Relaxed crystal structures

BaSr2Pb2Sn4 (C2/m), relaxed in r2SCAN+rVV10:
{"group": "C2/m", "cell": {"a": 8.06, "b": 14.1, "c": 5.396, "beta": 90.54}, "sites": [["Ba", "2a", 0, 0, 0], ["Sr", "4g", 0, 0.3243, 0], ["Pb", "4i", 0.3392, 0, 0.6365], ["Sn", "8j", 0.1689, 0.167, 0.3961]]}

Ba2SrPb2Sn4 (C2/m), relaxed in r2SCAN+rVV10:
{"group": "C2/m", "cell": {"a": 8.166, "b": 14.157, "c": 5.451, "beta": 89.98}, "sites": [["Sr", "2a", 0, 0, 0], ["Ba", "4g", 0, 0.3275, 0], ["Pb", "4i", 0.3317, 0, 0.6291], ["Sn", "8j", 0.1655, 0.1654, 0.3974]]}

Ba3Pb2Sn2Ge2 (P-1), relaxed in r2SCAN+rVV10:
{"group": "P-1", "cell": {"a": 7.955, "b": 7.993, "c": 5.462, "alpha": 89.75, "beta": 90.12, "gamma": 119.88}, "sites": [["Ba", "1a", 0, 0, 0], ["Ba", "2i", 0.3294, 0.6569, -0.0017], ["Pb", "2i", 0.3338, 0.0156, 0.6096], ["Sn", "2i", 0.0153, 0.3346, 0.5884], ["Ge", "2i", 0.6506, 0.6476, 0.6054]]}

Ba2CaPb2Sn4 (C2/m), relaxed in r2SCAN+rVV10:
{"group": "C2/m", "cell": {"a": 8.134, "b": 14.052, "c": 5.398, "beta": 89.75}, "sites": [["Ca", "2a", 0, 0, 0], ["Ba", "4g", 0, 0.3272, 0], ["Pb", "4i", 0.3287, 0, 0.6338], ["Sn", "8j", 0.1644, 0.1637, 0.395]]}

Ba2SrPb2Sn4 (P-3m1), relaxed in r2SCAN+rVV10:
{"group": "P-3m1", "cell": {"a": 4.718, "c": 16.317}, "sites": [["Sr", "1a", 0, 0, 0], ["Ba", "2c", 0, 0, 0.3278], ["Sn", "2d", "1/3", "2/3", 0.124], ["Sn", "2d", "1/3", "2/3", 0.805], ["Pb", "2d", "1/3", "2/3", 0.46]]}

Ba2SrPb2Sn4 (Cmmm), relaxed in r2SCAN+rVV10:
{"group": "Cmmm", "cell": {"a": 14.943, "b": 4.961, "c": 15.332}, "sites": [["Sr", "4g", 0.3454, 0, 0], ["Ba", "8o", 0.3403, 0, 0.3319], ["Sn", "4h", 0.1599, 0, 0.5], ["Sn", "8o", 0.1717, 0, 0.1578], ["Sn", "2a", 0, 0, 0], ["Sn", "2c", 0.5, 0, 0.5], ["Pb", "4k", 0, 0, 0.3438], ["Pb", "4l", 0, 0.5, 0.1634]]}

Ca3Pb2Sn4 (Cmmm), relaxed in r2SCAN+rVV10:
{"group": "Cmmm", "cell": {"a": 14.485, "b": 4.786, "c": 14.267}, "sites": [["Ca", "4g", 0.3453, 0, 0], ["Ca", "8o", 0.3446, 0, 0.3343], ["Sn", "4h", 0.1745, 0, 0.5], ["Sn", "8o", 0.1755, 0, 0.1659], ["Sn", "2a", 0, 0, 0], ["Sn", "2c", 0.5, 0, 0.5], ["Pb", "4k", 0, 0, 0.3367], ["Pb", "4l", 0, 0.5, 0.1658]]}

Ba2SrPb2Sn4 (C2/m), relaxed in r2SCAN+rVV10:
{"group": "C2/m", "cell": {"a": 13.61, "b": 4.71, "c": 9.833, "beta": 93.21}, "sites": [["Ba", "4i", 0.3408, 0, 0.3269], ["Sr", "2a", 0, 0, 0], ["Pb", "4i", 0.0969, 0, 0.4223], ["Sn", "4i", 0.2379, 0, 0.9124], ["Sn", "4i", 0.4196, 0, 0.7687]]}
